Relaxed structures from a DFT study of Mn on Zn's site in ZnO (P63mc)

They can include metastable forms and reference structures, such as a clean host or a free molecule. Learned potentials proposed many of the starting structures, and made any amorphous part.

A periodic cell (MnO150Zn149, charge +2, net moment 3 μB), relaxed in DD-r2SCAN (23.1% exact exchange):
300
Lattice="16.1289 0 0 -8.0644 13.968 0 0 0 15.5288" pbc="T T T"
Zn -0.016 1.875 0.009
Zn 3.225 1.87 0.021
Zn 6.466 1.875 0.009
Zn -3.222 7.447 0.007
Zn 9.673 7.447 0.007
Zn -4.839 10.193 0.018
Zn -1.59 10.231 0.029
Zn 8.04 10.231 0.028
Zn 0.026 13.042 0.015
Zn 6.424 13.042 0.014
Zn -6.529 13.069 0.02
Zn -3.15 13.069 0.02
O -4.839 10.274 1.947
O -6.434 13.024 1.948
O -3.244 13.024 1.949
O 3.225 1.849 1.976
O 0.006 1.854 1.97
O 6.444 1.854 1.97
O 9.674 1.864 1.963
O 12.905 1.864 1.963
O 1.614 4.648 1.961
O 4.836 4.648 1.961
O -1.612 4.66 1.96
O 8.062 4.66 1.96
O 11.29 4.666 1.963
O -0.003 7.45 1.962
O 3.225 7.445 1.958
O 6.453 7.45 1.962
O -3.23 7.468 1.969
O 9.68 7.468 1.969
O -1.619 10.246 1.982
O 1.609 10.243 1.963
O 4.841 10.243 1.963
O 8.07 10.246 1.982
O -0.009 13.036 1.975
O 3.225 13.036 1.963
O 6.459 13.036 1.975
Zn 1.611 0.93 2.606
Zn 4.839 0.93 2.607
Zn 8.068 0.935 2.593
Zn 11.29 0.933 2.581
Zn 14.511 0.935 2.593
Zn -0.002 3.726 2.586
Zn 3.225 3.724 2.592
Zn 6.453 3.726 2.586
Zn 9.677 3.729 2.581
Zn 12.902 3.729 2.581
Zn -1.615 6.521 2.586
Zn 1.613 6.514 2.578
Zn 4.837 6.514 2.578
Zn 8.065 6.521 2.586
Zn 11.29 6.522 2.591
Zn -3.229 9.318 2.61
Zn 0.005 9.307 2.593
Zn 3.225 9.307 2.578
Zn 6.445 9.307 2.593
Zn 9.679 9.318 2.609
Zn -4.839 12.111 2.642
Zn -1.611 12.105 2.607
Zn 1.615 12.103 2.587
Zn 4.835 12.103 2.587
Zn 8.062 12.105 2.607
O 11.29 0.932 4.55
O 9.677 3.728 4.549
O 12.902 3.728 4.549
O 1.611 6.515 4.548
O 4.839 6.515 4.548
O 3.225 9.309 4.548
O 1.614 0.922 4.571
O 4.836 0.922 4.571
O 8.062 0.931 4.56
O 14.517 0.931 4.56
O -0.001 3.722 4.554
O 3.225 3.715 4.56
O 6.451 3.722 4.554
O -1.618 6.523 4.554
O 8.068 6.523 4.554
O 11.29 6.526 4.559
O -3.236 9.323 4.574
O -0.005 9.313 4.56
O 6.455 9.313 4.56
O 9.686 9.323 4.574
O -4.839 12.109 4.596
O -1.622 12.109 4.572
O 1.61 12.105 4.555
O 4.84 12.105 4.555
O 8.072 12.109 4.571
Zn -0.004 1.865 5.178
Zn 3.225 1.862 5.188
Zn 6.454 1.865 5.178
Zn 9.68 1.867 5.166
Zn 12.899 1.867 5.166
Zn -1.615 4.657 5.167
Zn 1.612 4.655 5.169
Zn 4.838 4.655 5.169
Zn 8.065 4.657 5.167
Zn 11.29 4.657 5.166
Zn -3.226 7.45 5.179
Zn 0.002 7.445 5.168
Zn 3.225 7.446 5.163
Zn 6.448 7.445 5.168
Zn 9.676 7.45 5.179
Zn -4.839 10.243 5.219
Zn -1.609 10.242 5.184
Zn 1.616 10.241 5.168
Zn 4.834 10.241 5.168
Zn 8.06 10.242 5.184
Zn -6.459 13.04 5.212
Zn -3.22 13.04 5.213
Zn 0.005 13.039 5.175
Zn 3.225 13.039 5.166
Zn 6.445 13.039 5.175
O 9.678 1.866 7.138
O 12.901 1.866 7.138
O -1.615 4.658 7.14
O 1.612 4.651 7.142
O 4.838 4.651 7.142
O 8.065 4.658 7.14
O 11.289 4.661 7.138
O 0 7.446 7.141
O 3.225 7.446 7.135
O 6.45 7.446 7.141
O 1.614 10.242 7.139
O 4.836 10.242 7.139
O 0.002 13.037 7.149
O 3.225 13.04 7.138
O 6.448 13.037 7.149
O 0 1.862 7.153
O 3.225 1.854 7.167
O 6.45 1.861 7.153
O -3.226 7.456 7.154
O 9.677 7.456 7.154
O -1.613 10.243 7.162
O 8.063 10.243 7.162
O -4.839 10.251 7.201
O -6.456 13.037 7.192
O -3.223 13.037 7.192
Zn 1.604 0.946 7.774
Zn 4.846 0.946 7.774
Zn 8.073 0.935 7.753
Zn 11.29 0.934 7.75
Zn 14.506 0.935 7.753
Zn -0.005 3.731 7.754
Zn 3.225 3.731 7.756
Zn 6.455 3.731 7.754
Zn 9.679 3.727 7.751
Zn 12.9 3.727 7.751
Zn -1.61 6.516 7.754
Zn 1.615 6.516 7.751
Zn 4.835 6.516 7.751
Zn 8.06 6.516 7.755
Zn 11.29 6.515 7.756
Zn -3.213 9.305 7.77
Zn 0.012 9.304 7.751
Zn 3.225 9.305 7.75
Zn 6.438 9.304 7.751
Zn 9.664 9.305 7.77
Zn -4.84 12.118 7.775
Zn -1.592 12.102 7.765
Zn 1.621 12.102 7.751
Zn 4.83 12.102 7.751
Zn 8.043 12.102 7.765
O 8.07 0.932 9.729
O 11.289 0.932 9.724
O 14.509 0.932 9.729
O -0.004 3.726 9.73
O 3.225 3.716 9.733
O 6.454 3.725 9.73
O 9.678 3.73 9.725
O 12.901 3.73 9.725
O -1.616 6.524 9.731
O 1.614 6.511 9.725
O 4.836 6.511 9.725
O 8.066 6.524 9.731
O 11.29 6.526 9.732
O 0.007 9.304 9.727
O 3.225 9.303 9.724
O 6.443 9.304 9.727
O 1.617 12.099 9.726
O 4.833 12.099 9.726
O 1.606 0.924 9.77
O 4.844 0.923 9.77
O -3.23 9.326 9.769
O 9.68 9.326 9.769
O -4.84 12.131 9.8
O -1.603 12.103 9.757
O 8.052 12.103 9.757
Zn -0.024 1.875 10.339
Zn 3.225 1.872 10.343
Zn 6.474 1.875 10.339
Zn 9.685 1.87 10.338
Zn 12.894 1.87 10.338
Zn -1.618 4.658 10.338
Zn 1.611 4.655 10.34
Zn 4.839 4.655 10.34
Zn 8.068 4.658 10.338
Zn 11.289 4.657 10.339
Zn -3.225 7.438 10.341
Zn 0.008 7.44 10.339
Zn 3.225 7.443 10.34
Zn 6.443 7.44 10.339
Zn 9.675 7.438 10.341
Zn -4.839 10.247 10.263
Zn -1.583 10.232 10.341
Zn 1.622 10.238 10.338
Zn 4.828 10.238 10.338
Zn 8.034 10.232 10.341
Zn -6.491 13.042 10.296
Zn -3.188 13.041 10.295
Zn 0.029 13.046 10.339
Zn 3.225 13.041 10.336
Zn 6.421 13.046 10.339
O -0.003 1.842 12.318
O 3.225 1.813 12.325
O 6.453 1.841 12.318
O 9.679 1.871 12.312
O 12.899 1.871 12.312
O 1.612 4.633 12.314
O 4.838 4.633 12.314
O -1.62 4.662 12.313
O 8.07 4.662 12.313
O 11.289 4.673 12.314
O -0.003 7.439 12.313
O 3.225 7.438 12.313
O 6.453 7.439 12.313
O -3.244 7.489 12.321
O 9.695 7.49 12.321
O -1.601 10.24 12.318
O 1.615 10.244 12.313
O 4.835 10.244 12.313
O 8.051 10.24 12.318
O 0.006 13.044 12.316
O 3.225 13.045 12.309
O 6.443 13.044 12.316
O -4.838 10.469 12.394
O -6.41 12.923 12.406
O -3.27 12.921 12.407
Zn 8.088 0.938 12.944
Zn 11.289 0.937 12.933
Zn 14.491 0.938 12.943
Zn -0.013 3.729 12.93
Zn 3.225 3.719 12.931
Zn 6.463 3.729 12.93
Zn 9.683 3.73 12.934
Zn 12.896 3.73 12.934
Zn -1.618 6.519 12.929
Zn 1.614 6.503 12.928
Zn 4.836 6.503 12.928
Zn 8.069 6.519 12.929
Zn 11.29 6.518 12.944
Zn 0.03 9.289 12.935
Zn 3.225 9.3 12.929
Zn 6.421 9.289 12.935
Zn 1.632 12.102 12.932
Zn 4.818 12.102 12.932
Mn -4.84 12.161 12.894
Zn 1.59 0.983 12.959
Zn 4.859 0.983 12.96
Zn -3.159 9.303 12.959
Zn 9.61 9.303 12.959
Zn -1.513 12.062 12.969
Zn 7.963 12.063 12.969
O -4.839 12.138 14.658
O 1.615 0.922 14.904
O 4.835 0.921 14.904
O 8.061 0.927 14.909
O 11.289 0.931 14.902
O 14.518 0.928 14.909
O -0.002 3.721 14.898
O 3.225 3.708 14.898
O 6.452 3.721 14.898
O 9.678 3.731 14.903
O 12.901 3.731 14.903
O -1.62 6.529 14.897
O 1.612 6.51 14.897
O 4.839 6.51 14.897
O 8.071 6.529 14.897
O 11.29 6.537 14.909
O -3.231 9.339 14.902
O -0.002 9.309 14.902
O 3.225 9.306 14.899
O 6.453 9.309 14.902
O 9.681 9.339 14.902
O -1.607 12.096 14.916
O 1.612 12.101 14.901
O 4.838 12.101 14.901
O 8.058 12.096 14.916
Zn 9.681 1.869 15.525
Zn 12.898 1.869 15.525
Zn -1.615 4.662 15.521
Zn 1.613 4.652 15.523
Zn 4.837 4.652 15.523
Zn 8.065 4.662 15.521
Zn 11.289 4.662 15.525
Zn 0.006 7.441 15.524
Zn 3.225 7.442 15.518
Zn 6.445 7.441 15.524
Zn 1.619 10.237 15.525
Zn 4.831 10.237 15.525
Zn 3.225 13.038 15.524

A periodic cell (MnO150Zn149, charge +1, net moment 4 μB), relaxed in DD-r2SCAN (23.1% exact exchange):
300
Lattice="16.1289 0 0 -8.0644 13.968 0 0 0 15.5288" pbc="T T T"
Zn -0.045 1.888 0.003
Zn 3.269 1.888 0.003
Zn 6.461 1.863 0.002
Zn 12.893 1.863 0.002
Zn -1.619 4.664 0.002
Zn 1.612 4.669 0.009
Zn 4.844 4.664 0.002
Zn -4.835 10.234 0.002
Zn 8.06 10.234 0.002
Zn -6.452 12.987 0.002
Zn -3.215 13.03 0.009
Zn 6.439 13.03 0.009
O 0.015 1.853 1.946
O 3.21 1.853 1.946
O -6.452 13.055 1.946
O 6.443 1.86 1.969
O 9.677 1.861 1.965
O 12.911 1.86 1.969
O -1.608 4.65 1.969
O 1.612 4.65 1.973
O 4.832 4.65 1.969
O 8.062 4.655 1.965
O 11.292 4.655 1.964
O 0 7.447 1.965
O 3.224 7.447 1.965
O -3.225 7.45 1.965
O 6.45 7.45 1.965
O 9.677 7.452 1.964
O -1.615 10.245 1.965
O 1.612 10.243 1.963
O 4.84 10.245 1.965
O -4.842 10.251 1.969
O 8.066 10.251 1.969
O -3.232 13.04 1.973
O -0.003 13.037 1.966
O 3.228 13.037 1.965
O 6.456 13.04 1.973
Zn 1.612 0.931 2.62
Zn 4.835 0.931 2.595
Zn 8.063 0.931 2.585
Zn 11.29 0.931 2.585
Zn 14.518 0.931 2.595
Zn 0.001 3.722 2.595
Zn 3.224 3.722 2.595
Zn 6.452 3.725 2.588
Zn 9.677 3.725 2.582
Zn 12.901 3.725 2.588
Zn -1.613 6.518 2.585
Zn 1.612 6.519 2.588
Zn 4.838 6.518 2.585
Zn 8.064 6.518 2.582
Zn 11.289 6.518 2.582
Zn -3.227 9.312 2.585
Zn -0.001 9.312 2.581
Zn 3.225 9.312 2.581
Zn 6.451 9.312 2.585
Zn 9.677 9.311 2.588
Zn -4.841 12.108 2.595
Zn -1.613 12.105 2.588
Zn 1.612 12.105 2.581
Zn 4.837 12.105 2.588
Zn 8.066 12.108 2.595
O 1.612 0.931 4.577
O 4.829 0.934 4.563
O 8.061 0.932 4.555
O 11.292 0.932 4.555
O 14.525 0.934 4.563
O 0.002 3.715 4.563
O 3.223 3.715 4.563
O 6.449 3.723 4.557
O 9.677 3.724 4.552
O 12.905 3.723 4.557
O -1.613 6.515 4.555
O 1.612 6.513 4.558
O 4.837 6.515 4.555
O 8.064 6.518 4.552
O 11.29 6.518 4.552
O -3.228 9.314 4.554
O -0.001 9.311 4.552
O 3.226 9.311 4.552
O 6.453 9.314 4.554
O 9.677 9.315 4.557
O -4.846 12.112 4.562
O -1.618 12.108 4.558
O 1.612 12.106 4.552
O 4.842 12.108 4.558
O 8.071 12.112 4.562
Zn -0.001 1.862 5.203
Zn 3.225 1.862 5.203
Zn 6.451 1.862 5.174
Zn 9.677 1.863 5.168
Zn 12.903 1.862 5.174
Zn -1.613 4.656 5.174
Zn 1.612 4.655 5.18
Zn 4.838 4.656 5.174
Zn 8.065 4.656 5.168
Zn 11.289 4.656 5.168
Zn -3.227 7.449 5.168
Zn 6.451 7.449 5.168
Zn 9.677 7.449 5.168
Zn -0.001 7.45 5.17
Zn 3.225 7.45 5.17
Zn -4.839 10.243 5.174
Zn -1.613 10.242 5.17
Zn 1.612 10.243 5.168
Zn 4.837 10.242 5.17
Zn 8.064 10.243 5.174
Zn -6.452 13.037 5.203
Zn -3.227 13.037 5.18
Zn 0 13.036 5.17
Zn 3.224 13.036 5.17
Zn 6.451 13.037 5.18
O 6.448 1.861 7.147
O 9.677 1.863 7.14
O 12.905 1.861 7.147
O -1.611 4.654 7.147
O 4.835 4.654 7.147
O 8.064 4.656 7.14
O 11.29 4.656 7.14
O -3.227 7.449 7.139
O -0.001 7.449 7.141
O 3.225 7.449 7.141
O 6.451 7.449 7.139
O 9.677 7.45 7.14
O -4.84 10.246 7.147
O -1.614 10.243 7.141
O 1.612 10.243 7.139
O 4.838 10.243 7.141
O 8.064 10.246 7.147
O -0.001 13.037 7.141
O 3.225 13.037 7.141
O 0.004 1.859 7.178
O 3.22 1.859 7.178
O 1.612 4.653 7.154
O -6.452 13.042 7.178
O -3.229 13.038 7.154
O 6.453 13.038 7.154
Zn 1.612 0.931 7.799
Zn 4.845 0.929 7.77
Zn 8.067 0.93 7.755
Zn 11.287 0.93 7.755
Zn 14.508 0.929 7.77
Zn -0.003 3.732 7.77
Zn 3.227 3.732 7.77
Zn 6.454 3.726 7.756
Zn 9.677 3.725 7.754
Zn 12.899 3.726 7.756
Zn -1.614 6.521 7.755
Zn 1.612 6.524 7.756
Zn 4.839 6.521 7.755
Zn 8.064 6.518 7.754
Zn 11.289 6.518 7.754
Zn -3.224 9.31 7.755
Zn 0 9.312 7.755
Zn 3.224 9.312 7.755
Zn 6.449 9.31 7.755
Zn 9.677 9.308 7.756
Zn -4.834 12.1 7.77
Zn -1.609 12.103 7.756
Zn 1.612 12.104 7.755
Zn 4.833 12.103 7.756
Zn 8.058 12.1 7.77
O 8.065 0.929 9.728
O 11.288 0.929 9.728
O 6.452 3.725 9.729
O 9.677 3.724 9.727
O 12.901 3.725 9.729
O -1.613 6.52 9.728
O 1.612 6.52 9.73
O 4.837 6.52 9.728
O 8.063 6.518 9.727
O 11.29 6.518 9.727
O -3.224 9.311 9.728
O 0 9.312 9.727
O 3.224 9.312 9.727
O 6.449 9.311 9.728
O 9.677 9.31 9.729
O -1.612 12.104 9.73
O 1.612 12.104 9.727
O 4.836 12.104 9.73
O 1.612 0.931 9.801
O 4.839 0.932 9.752
O 14.515 0.932 9.751
O -0.002 3.724 9.752
O 3.226 3.724 9.752
O -4.84 12.104 9.751
O 8.064 12.104 9.751
Zn -0.022 1.874 10.34
Zn 3.246 1.874 10.34
Zn 6.465 1.867 10.344
Zn 9.677 1.864 10.342
Zn 12.888 1.867 10.344
Zn -1.625 4.665 10.344
Zn 1.612 4.668 10.347
Zn 4.85 4.665 10.344
Zn 8.067 4.658 10.343
Zn 11.286 4.658 10.343
Zn -3.228 7.449 10.342
Zn 6.452 7.449 10.342
Zn 9.677 7.445 10.343
Zn -0.002 7.453 10.343
Zn 3.226 7.453 10.343
Zn -4.837 10.228 10.343
Zn -1.611 10.24 10.343
Zn 1.612 10.243 10.343
Zn 4.835 10.24 10.343
Zn 8.061 10.228 10.343
Zn -6.452 13.012 10.34
Zn -3.215 13.03 10.347
Zn 0.003 13.035 10.343
Zn 3.221 13.035 10.343
Zn 6.44 13.03 10.347
O 6.454 1.867 12.318
O 9.677 1.865 12.314
O 12.9 1.867 12.318
O -1.619 4.655 12.318
O 1.612 4.653 12.322
O 4.844 4.656 12.318
O 8.065 4.657 12.315
O 11.288 4.657 12.315
O -3.229 7.448 12.314
O -0.002 7.447 12.316
O 3.226 7.447 12.316
O 6.453 7.448 12.314
O 9.677 7.448 12.315
O -4.842 10.239 12.318
O -1.616 10.243 12.316
O 1.612 10.243 12.316
O 4.84 10.242 12.316
O 8.067 10.239 12.318
O -3.229 13.038 12.322
O -0.001 13.039 12.316
O 3.226 13.039 12.316
O 6.453 13.038 12.322
O 0.017 1.851 12.369
O 3.208 1.851 12.369
O -6.452 13.058 12.367
Mn 1.612 0.932 12.94
Zn 4.879 0.919 12.943
Zn 8.072 0.931 12.934
Zn 11.282 0.931 12.934
Zn 14.474 0.919 12.943
Zn 6.461 3.73 12.939
Zn 9.677 3.726 12.934
Zn 12.893 3.73 12.939
Zn -0.011 3.765 12.943
Zn 3.236 3.766 12.943
Zn -1.617 6.525 12.934
Zn 1.612 6.529 12.935
Zn 4.842 6.525 12.934
Zn 8.065 6.518 12.934
Zn 11.288 6.517 12.934
Zn -3.222 9.305 12.934
Zn 0 9.312 12.932
Zn 3.224 9.312 12.932
Zn 6.447 9.305 12.934
Zn 9.677 9.301 12.939
Zn -4.809 12.076 12.942
Zn -1.604 12.1 12.935
Zn 1.612 12.104 12.932
Zn 4.828 12.1 12.935
Zn 8.034 12.076 12.942
O 1.612 0.933 14.748
O 4.835 0.926 14.907
O 8.062 0.93 14.905
O 11.291 0.93 14.905
O 14.518 0.926 14.907
O 0.005 3.724 14.907
O 3.22 3.725 14.907
O 6.447 3.722 14.908
O 9.677 3.724 14.905
O 12.907 3.722 14.908
O -1.612 6.518 14.905
O 1.612 6.518 14.905
O 4.837 6.518 14.905
O 8.063 6.519 14.905
O 11.29 6.519 14.905
O -3.226 9.314 14.905
O -0.001 9.312 14.903
O 3.225 9.312 14.903
O 6.451 9.314 14.905
O 9.677 9.317 14.908
O -4.837 12.111 14.907
O -1.614 12.106 14.905
O 1.612 12.105 14.903
O 4.838 12.106 14.905
O 8.061 12.111 14.907
Zn 9.677 1.862 15.524
Zn 8.065 4.657 15.524
Zn 11.288 4.657 15.524
Zn -3.226 7.45 15.524
Zn 6.451 7.45 15.524
Zn 9.677 7.448 15.524
Zn -0.001 7.453 15.525
Zn 3.225 7.453 15.525
Zn -1.611 10.241 15.525
Zn 1.612 10.243 15.522
Zn 4.835 10.241 15.525
Zn 0.002 13.035 15.525
Zn 3.222 13.035 15.525

A periodic cell (MnO150Zn149, net moment 5 μB), relaxed in DD-r2SCAN (23.1% exact exchange):
300
Lattice="16.1289 0 0 -8.0644 13.968 0 0 0 15.5288" pbc="T T T"
Zn -4.839 10.233 0.014
Zn -6.461 13.042 0.014
Zn -3.217 13.042 0.014
O -0.001 1.863 1.968
O 3.225 1.862 1.968
O 6.451 1.863 1.968
O 9.677 1.863 1.966
O 12.902 1.863 1.966
O -1.614 4.656 1.967
O 1.612 4.657 1.967
O 4.838 4.657 1.967
O 8.064 4.656 1.967
O 11.29 4.656 1.966
O -3.226 7.449 1.968
O 0 7.45 1.967
O 3.225 7.45 1.967
O 6.45 7.45 1.967
O 9.676 7.449 1.968
O -4.839 10.238 1.983
O -1.614 10.243 1.968
O 1.613 10.243 1.967
O 4.838 10.243 1.967
O 8.064 10.243 1.968
O -6.457 13.04 1.983
O -3.222 13.04 1.983
O 0 13.037 1.968
O 3.225 13.037 1.967
O 6.45 13.037 1.968
Zn 1.611 0.935 2.59
Zn 4.839 0.935 2.59
Zn 8.064 0.932 2.583
Zn 11.29 0.932 2.583
Zn 14.515 0.932 2.583
Zn -0.001 3.726 2.583
Zn 3.225 3.726 2.583
Zn 6.451 3.726 2.583
Zn 9.677 3.725 2.583
Zn 12.902 3.725 2.583
Zn -1.613 6.518 2.583
Zn 1.612 6.519 2.584
Zn 4.838 6.519 2.584
Zn 8.063 6.518 2.583
Zn 11.29 6.518 2.583
Zn -3.223 9.31 2.59
Zn 0 9.312 2.583
Zn 3.225 9.312 2.584
Zn 6.45 9.312 2.583
Zn 9.674 9.31 2.59
Zn -4.839 12.106 2.584
Zn -1.61 12.104 2.59
Zn 1.613 12.105 2.583
Zn 4.837 12.105 2.583
Zn 8.06 12.104 2.59
O 1.612 0.933 4.56
O 4.839 0.933 4.56
O 8.065 0.932 4.554
O 11.29 0.931 4.554
O 14.514 0.932 4.554
O 0 3.726 4.554
O 3.225 3.726 4.554
O 6.451 3.726 4.554
O 9.677 3.725 4.554
O 12.902 3.725 4.554
O -1.613 6.518 4.554
O 1.612 6.519 4.555
O 4.838 6.519 4.555
O 8.063 6.518 4.554
O 11.29 6.517 4.554
O -3.226 9.311 4.56
O 0.001 9.311 4.554
O 3.225 9.312 4.555
O 6.45 9.311 4.554
O 9.676 9.311 4.56
O -4.839 12.106 4.558
O -1.612 12.106 4.56
O 1.613 12.105 4.554
O 4.837 12.105 4.554
O 8.063 12.106 4.56
Zn -0.003 1.864 5.171
Zn 3.225 1.865 5.172
Zn 6.453 1.864 5.171
Zn 9.677 1.863 5.171
Zn 12.902 1.863 5.171
Zn -1.614 4.656 5.171
Zn 1.612 4.657 5.172
Zn 4.838 4.657 5.172
Zn 8.064 4.656 5.171
Zn 11.29 4.655 5.171
Zn -3.226 7.447 5.171
Zn 0 7.45 5.172
Zn 3.225 7.45 5.172
Zn 6.45 7.45 5.172
Zn 9.677 7.447 5.171
Zn -4.839 10.244 5.174
Zn -1.611 10.242 5.172
Zn 1.613 10.243 5.172
Zn 4.838 10.243 5.172
Zn 8.061 10.242 5.172
Zn -6.452 13.037 5.174
Zn -3.227 13.037 5.174
Zn 0.002 13.038 5.171
Zn 3.225 13.037 5.171
Zn 6.449 13.038 5.171
O -0.003 1.864 7.142
O 3.225 1.866 7.141
O 6.453 1.864 7.141
O 9.677 1.863 7.142
O 12.902 1.863 7.142
O -1.614 4.656 7.141
O 1.612 4.657 7.143
O 4.838 4.657 7.143
O 8.064 4.656 7.141
O 11.29 4.655 7.142
O -3.226 7.447 7.142
O 0 7.45 7.143
O 3.225 7.45 7.143
O 6.45 7.45 7.143
O 9.677 7.447 7.142
O -4.839 10.244 7.147
O -1.611 10.242 7.141
O 1.613 10.243 7.143
O 4.838 10.243 7.143
O 8.061 10.242 7.141
O -6.451 13.036 7.147
O -3.227 13.036 7.147
O 0.002 13.038 7.142
O 3.225 13.037 7.141
O 6.448 13.038 7.142
Zn 1.612 0.935 7.754
Zn 4.839 0.935 7.754
Zn 8.065 0.932 7.759
Zn 11.29 0.931 7.759
Zn 14.514 0.932 7.759
Zn -0.001 3.726 7.759
Zn 3.225 3.727 7.761
Zn 6.451 3.726 7.759
Zn 9.677 3.725 7.759
Zn 12.902 3.725 7.759
Zn -1.613 6.518 7.759
Zn 1.612 6.519 7.76
Zn 4.838 6.519 7.76
Zn 8.063 6.518 7.759
Zn 11.29 6.517 7.759
Zn -3.224 9.31 7.754
Zn 0.001 9.311 7.761
Zn 3.225 9.312 7.76
Zn 6.449 9.311 7.761
Zn 9.674 9.31 7.754
Zn -4.839 12.106 7.767
Zn -1.61 12.105 7.754
Zn 1.613 12.105 7.759
Zn 4.837 12.105 7.759
Zn 8.06 12.104 7.754
O 1.611 0.94 9.723
O 4.839 0.94 9.723
O 8.064 0.932 9.73
O 11.29 0.931 9.73
O 14.515 0.932 9.73
O -0.001 3.727 9.729
O 3.225 3.727 9.732
O 6.451 3.727 9.729
O 9.677 3.725 9.73
O 12.902 3.725 9.73
O -1.611 6.517 9.729
O 1.613 6.519 9.731
O 4.838 6.519 9.731
O 8.062 6.517 9.729
O 11.29 6.518 9.73
O -3.219 9.307 9.723
O 0.001 9.311 9.732
O 3.225 9.312 9.731
O 6.449 9.311 9.732
O 9.67 9.307 9.723
O -4.839 12.106 9.745
O -1.606 12.102 9.723
O 1.614 12.105 9.729
O 4.836 12.105 9.729
O 8.056 12.102 9.723
Zn -0.003 1.865 10.346
Zn 3.225 1.864 10.347
Zn 6.453 1.865 10.346
Zn 9.677 1.863 10.347
Zn 12.902 1.863 10.347
Zn -1.614 4.656 10.347
Zn 1.612 4.657 10.348
Zn 4.838 4.657 10.348
Zn 8.064 4.656 10.347
Zn 11.29 4.656 10.347
Zn -3.225 7.447 10.346
Zn 0 7.449 10.348
Zn 3.225 7.45 10.347
Zn 6.451 7.449 10.348
Zn 9.675 7.447 10.346
Zn -4.839 10.227 10.331
Zn -1.613 10.243 10.347
Zn 1.613 10.243 10.348
Zn 4.837 10.243 10.348
Zn 8.063 10.243 10.347
Zn -6.466 13.045 10.331
Zn -3.212 13.045 10.331
Zn 0.003 13.037 10.346
Zn 3.225 13.037 10.347
Zn 6.447 13.037 10.346
O -0.011 1.875 12.317
O 3.225 1.862 12.32
O 6.461 1.875 12.317
O 9.679 1.864 12.318
O 12.9 1.864 12.318
O -1.615 4.655 12.318
O 1.613 4.657 12.32
O 4.837 4.657 12.32
O 8.065 4.655 12.318
O 11.29 4.654 12.318
O -3.221 7.434 12.317
O 0.001 7.45 12.32
O 3.225 7.45 12.319
O 6.449 7.45 12.32
O 9.671 7.434 12.317
O -4.839 10.174 12.296
O -1.614 10.243 12.32
O 1.613 10.242 12.32
O 4.837 10.242 12.32
O 8.064 10.243 12.32
O 0.015 13.04 12.317
O 3.225 13.038 12.318
O 6.435 13.04 12.317
O -6.512 13.071 12.296
O -3.167 13.072 12.296
Zn 1.599 0.949 12.936
Zn 4.851 0.949 12.936
Zn 8.066 0.933 12.934
Zn 11.29 0.932 12.935
Zn 14.513 0.933 12.934
Zn -0.002 3.732 12.938
Zn 3.225 3.726 12.936
Zn 6.452 3.732 12.938
Zn 9.677 3.725 12.935
Zn 12.902 3.725 12.935
Zn -1.608 6.514 12.938
Zn 1.613 6.519 12.936
Zn 4.837 6.519 12.936
Zn 8.059 6.514 12.938
Zn 11.29 6.515 12.934
Zn -3.218 9.292 12.936
Zn 0 9.312 12.936
Zn 3.225 9.311 12.936
Zn 6.45 9.312 12.936
Zn 9.668 9.292 12.936
Mn -4.839 12.106 12.928
Zn -1.592 12.108 12.936
Zn 1.619 12.104 12.938
Zn 4.831 12.104 12.938
Zn 8.042 12.108 12.936
O 1.611 0.932 14.909
O 4.839 0.932 14.909
O 8.064 0.931 14.907
O 11.29 0.931 14.907
O 14.515 0.931 14.907
O 0 3.726 14.909
O 3.225 3.724 14.908
O 6.451 3.726 14.909
O 9.676 3.725 14.907
O 12.903 3.725 14.907
O -1.612 6.518 14.909
O 1.613 6.519 14.908
O 4.838 6.519 14.908
O 8.063 6.518 14.909
O 11.29 6.519 14.907
O -3.227 9.311 14.909
O -0.002 9.313 14.908
O 3.225 9.312 14.908
O 6.452 9.313 14.908
O 9.677 9.311 14.909
O -1.613 12.107 14.909
O 1.613 12.105 14.909
O 4.837 12.105 14.909
O 8.063 12.107 14.909
O -4.839 12.106 14.972
Zn -0.002 1.864 15.525
Zn 3.225 1.861 15.525
Zn 6.452 1.864 15.525
Zn 9.677 1.863 15.523
Zn 12.902 1.863 15.523
Zn -1.614 4.656 15.525
Zn 1.613 4.657 15.524
Zn 4.837 4.657 15.524
Zn 8.064 4.656 15.525
Zn 11.29 4.656 15.523
Zn -3.226 7.448 15.525
Zn 3.225 7.45 15.525
Zn 9.676 7.448 15.525
Zn 0 7.45 15.524
Zn 6.45 7.45 15.524
Zn -1.615 10.244 15.525
Zn 1.612 10.243 15.524
Zn 4.838 10.243 15.524
Zn 8.065 10.244 15.525
Zn 0.001 13.037 15.525
Zn 3.225 13.038 15.525
Zn 6.449 13.037 15.525
